Relaxed crystal structures

Dy2Ti3O9 (Pnma), relaxed in r2SCAN:
{"group": "Pbnm", "cell": {"a": 5.239, "b": 5.347, "c": 23.777}, "sites": [["Dy", "8d", 0.9882, 0.0505, 0.0896], ["Ti", "4b", 0, 0.5, 0], ["Ti", "8d", 0.005, 0.5143, 0.1762], ["O", "8d", 0.0968, 0.4714, 0.0772], ["O", "8d", 0.6981, 0.2997, 0.0196], ["O", "8d", 0.7195, 0.28, 0.1462], ["O", "8d", 0.2915, 0.7126, 0.1689], ["O", "4c", 0.932, 0.5234, 0.25]]}

DyTi2O5 (Pbam), relaxed in r2SCAN:
{"group": "Pbam", "cell": {"a": 7.408, "b": 8.599, "c": 5.793}, "sites": [["Dy", "4g", 0.1366, 0.1688, 0], ["Ti", "4f", 0, 0.5, 0.2391], ["Ti", "4h", 0.3839, 0.3532, 0.5], ["O", "4e", 0, 0, 0.2766], ["O", "4g", 0.1754, 0.4398, 0], ["O", "4h", 0.1572, 0.4178, 0.5], ["O", "8i", 0.3878, 0.21, 0.2452]]}

DyTi2O5 (Pbam), no spin, relaxed in r2SCAN:
{"group": "Pbam", "cell": {"a": 7.485, "b": 8.57, "c": 5.747}, "sites": [["Dy", "4g", 0.14, 0.1683, 0], ["Ti", "4f", 0, 0.5, 0.2442], ["Ti", "4h", 0.3849, 0.3542, 0.5], ["O", "4e", 0, 0, 0.2741], ["O", "4g", 0.1745, 0.4397, 0], ["O", "4h", 0.1584, 0.4134, 0.5], ["O", "8i", 0.3893, 0.208, 0.2448]]}

TiO2 (P2/m), relaxed in r2SCAN:
{"group": "P2/m", "cell": {"a": 4.622, "b": 2.958, "c": 23.451, "beta": 90.75}, "sites": [["Ti", "1a", 0, 0, 0], ["Ti", "2n", 0.9708, 0.5, 0.1104], ["Ti", "2m", 0.4788, 0, 0.207], ["Ti", "2n", 0.9855, 0.5, 0.3049], ["Ti", "2m", 0.4928, 0, 0.4024], ["Ti", "1f", 0, 0.5, 0.5], ["O", "2n", 0.1957, 0.5, 0.0392], ["O", "2m", 0.7796, 0, 0.071], ["O", "2n", 0.6762, 0.5, 0.1692], ["O", "2m", 0.1838, 0, 0.1465], ["O", "2m", 0.7922, 0, 0.2666], ["O", "2n", 0.2895, 0.5, 0.2452], ["O", "2n", 0.6858, 0.5, 0.364], ["O", "2m", 0.1851, 0, 0.3432], ["O", "2m", 0.8042, 0, 0.4615], ["O", "2n", 0.3031, 0.5, 0.4409]]}

TiO2 (Cmmm), relaxed in r2SCAN:
{"group": "Cmmm", "cell": {"a": 12.982, "b": 13.158, "c": 2.931}, "sites": [["Ti", "4e", 0.25, 0.25, 0], ["Ti", "4h", 0.245, 0, 0.5], ["Ti", "4j", 0, 0.2609, 0.5], ["Ti", "2b", 0.5, 0, 0], ["O", "4g", 0.1605, 0, 0], ["O", "4g", 0.3562, 0, 0], ["O", "8p", 0.0944, 0.2361, 0], ["O", "8q", 0.2576, 0.1544, 0.5], ["O", "4j", 0, 0.3983, 0.5]]}

TiO2 (P2/m), relaxed in r2SCAN:
{"group": "P2/m", "cell": {"a": 16.549, "b": 2.951, "c": 16.654, "beta": 89.71}, "sites": [["Ti", "2n", 0.0435, 0.5, 0.2058], ["Ti", "2m", 0.0798, 0, 0.3943], ["Ti", "2n", 0.1166, 0.5, 0.5875], ["Ti", "2m", 0.153, 0, 0.7779], ["Ti", "2n", 0.1815, 0.5, 0.971], ["Ti", "2m", 0.2364, 0, 0.1562], ["Ti", "2n", 0.2706, 0.5, 0.3492], ["Ti", "2m", 0.3084, 0, 0.5414], ["Ti", "2n", 0.3451, 0.5, 0.7353], ["Ti", "2m", 0.3746, 0, 0.9272], ["Ti", "2n", 0.4279, 0.5, 0.1142], ["Ti", "2m", 0.4636, 0, 0.3074], ["Ti", "1h", 0.5, 0.5, 0.5], ["O", "2m", 0.1101, 0, 0.1739], ["O", "2m", 0.9643, 0, 0.2003], ["O", "2n", 0.0631, 0.5, 0.3118], ["O", "2n", 0.091, 0.5, 0.4629], ["O", "2m", 0.1893, 0, 0.5657], ["O", "2m", 0.039, 0, 0.5938], ["O", "2n", 0.1681, 0.5, 0.8474], ["O", "2n", 0.1357, 0.5, 0.6984], ["O", "2m", 0.1169, 0, 0.9804], ["O", "2m", 0.2672, 0, 0.9493], ["O", "2n", 0.2158, 0.5, 0.0831], ["O", "2n", 0.243, 0.5, 0.2328], ["O", "2m", 0.3436, 0, 0.3329], ["O", "2m", 0.1928, 0, 0.3651], ["O", "2n", 0.322, 0.5, 0.615], ["O", "2n", 0.2916, 0.5, 0.4654], ["O", "2m", 0.4202, 0, 0.7164], ["O", "2m", 0.2692, 0, 0.7473], ["O", "2n", 0.3999, 0.5, 0.9995], ["O", "2n", 0.368, 0.5, 0.8486], ["O", "2m", 0.4979, 0, 0.1015], ["O", "2m", 0.3476, 0, 0.1333], ["O", "2n", 0.4769, 0.5, 0.3834], ["O", "2n", 0.4469, 0.5, 0.2341], ["O", "2m", 0.5754, 0, 0.4845]]}

TiO2 (Cmmm), relaxed in r2SCAN:
{"group": "Cmmm", "cell": {"a": 12.975, "b": 39.334, "c": 2.95}, "sites": [["Ti", "4h", 0.244, 0, 0.5], ["Ti", "2b", 0.5, 0, 0], ["Ti", "4j", 0, 0.0894, 0.5], ["Ti", "8p", 0.2508, 0.0829, 0], ["Ti", "4j", 0, 0.4189, 0.5], ["Ti", "4i", 0, 0.1707, 0], ["Ti", "8q", 0.2497, 0.1663, 0.5], ["Ti", "4i", 0, 0.3355, 0], ["Ti", "4j", 0, 0.2538, 0.5], ["Ti", "4e", 0.25, 0.25, 0], ["O", "4g", 0.1595, 0, 0], ["O", "4g", 0.3532, 0, 0], ["O", "8p", 0.0945, 0.0814, 0], ["O", "8q", 0.2511, 0.0522, 0.5], ["O", "8q", 0.2457, 0.1167, 0.5], ["O", "4j", 0, 0.4665, 0.5], ["O", "8p", 0.4022, 0.0843, 0], ["O", "4j", 0, 0.1351, 0.5], ["O", "4j", 0, 0.2001, 0.5], ["O", "8p", 0.1504, 0.1675, 0], ["O", "8p", 0.3472, 0.1665, 0], ["O", "4j", 0, 0.3658, 0.5], ["O", "4j", 0, 0.3015, 0.5], ["O", "8p", 0.0972, 0.2506, 0], ["O", "8q", 0.2495, 0.2175, 0.5]]}

TiO2 (P2/m), relaxed in r2SCAN:
{"group": "P2/m", "cell": {"a": 10.319, "b": 2.951, "c": 26.793, "beta": 93.9}, "sites": [["Ti", "2n", 0.3366, 0.5, 0.0418], ["Ti", "2m", 0.6389, 0, 0.0798], ["Ti", "2n", 0.9502, 0.5, 0.1099], ["Ti", "2m", 0.2456, 0, 0.1561], ["Ti", "2n", 0.5541, 0.5, 0.1944], ["Ti", "2m", 0.8624, 0, 0.2251], ["Ti", "2n", 0.1623, 0.5, 0.2702], ["Ti", "2m", 0.4671, 0, 0.3105], ["Ti", "2n", 0.7773, 0.5, 0.3431], ["Ti", "2m", 0.0812, 0, 0.3853], ["Ti", "2n", 0.3872, 0.5, 0.4254], ["Ti", "2m", 0.6965, 0, 0.4581], ["Ti", "1f", 0, 0.5, 0.5], ["O", "2m", 0.3274, 0, 0.9938], ["O", "2m", 0.2821, 0, 0.0821], ["O", "2n", 0.5072, 0.5, 0.0605], ["O", "2n", 0.7485, 0.5, 0.0905], ["O", "2m", 0.9688, 0, 0.0707], ["O", "2m", 0.9044, 0, 0.1603], ["O", "2n", 0.1258, 0.5, 0.1394], ["O", "2n", 0.3646, 0.5, 0.1675], ["O", "2m", 0.582, 0, 0.1457], ["O", "2m", 0.5182, 0, 0.2363], ["O", "2n", 0.7361, 0.5, 0.2152], ["O", "2n", 0.9773, 0.5, 0.2456], ["O", "2m", 0.1957, 0, 0.2243], ["O", "2m", 0.132, 0, 0.3143], ["O", "2n", 0.3492, 0.5, 0.2923], ["O", "2n", 0.588, 0.5, 0.3223], ["O", "2m", 0.8064, 0, 0.3011], ["O", "2m", 0.7439, 0, 0.3912], ["O", "2n", 0.9627, 0.5, 0.3692], ["O", "2n", 0.2008, 0.5, 0.4], ["O", "2m", 0.4189, 0, 0.3778], ["O", "2m", 0.3567, 0, 0.4681], ["O", "2n", 0.5745, 0.5, 0.4463], ["O", "2n", 0.8138, 0.5, 0.4768], ["O", "2m", 0.0311, 0, 0.4549]]}

TiO2 (P2/m), relaxed in r2SCAN:
{"group": "P2/m", "cell": {"a": 19.458, "b": 2.95, "c": 14.611, "beta": 116.35}, "sites": [["Ti", "2n", 0.1598, 0.5, 0.0004], ["Ti", "2m", 0.331, 0, 0.0066], ["Ti", "1e", 0.5, 0.5, 0], ["Ti", "2n", 0.0889, 0.5, 0.2675], ["Ti", "2m", 0.2498, 0, 0.2491], ["Ti", "2n", 0.4175, 0.5, 0.252], ["Ti", "2m", 0.5834, 0, 0.25], ["Ti", "2n", 0.7455, 0.5, 0.2372], ["Ti", "2m", 0.9155, 0, 0.2483], ["Ti", "2m", 0.1709, 0, 0.5121], ["Ti", "2n", 0.3331, 0.5, 0.5], ["Ti", "1f", 0, 0.5, 0.5], ["Ti", "1g", 0.5, 0, 0.5], ["O", "2m", 0.1043, 0, 0.0005], ["O", "2m", 0.2351, 0, 0.0015], ["O", "2n", 0.368, 0.5, 0.1018], ["O", "2n", 0.3023, 0.5, 0.9044], ["O", "2m", 0.4353, 0, 0.0007], ["O", "2m", 0.1438, 0, 0.2432], ["O", "2m", 0.0177, 0, 0.2426], ["O", "2n", 0.2186, 0.5, 0.155], ["O", "2n", 0.2796, 0.5, 0.3488], ["O", "2m", 0.3522, 0, 0.2533], ["O", "2m", 0.4826, 0, 0.253], ["O", "2n", 0.5515, 0.5, 0.1549], ["O", "2n", 0.6172, 0.5, 0.3493], ["O", "2m", 0.6854, 0, 0.2494], ["O", "2m", 0.815, 0, 0.2492], ["O", "2n", 0.8843, 0.5, 0.154], ["O", "2n", 0.9518, 0.5, 0.3483], ["O", "2n", 0.1341, 0.5, 0.4047], ["O", "2n", 0.1994, 0.5, 0.5997], ["O", "2m", 0.2668, 0, 0.5013], ["O", "2m", 0.3973, 0, 0.4987], ["O", "2m", 0.0663, 0, 0.5023], ["O", "2n", 0.4682, 0.5, 0.4035]]}
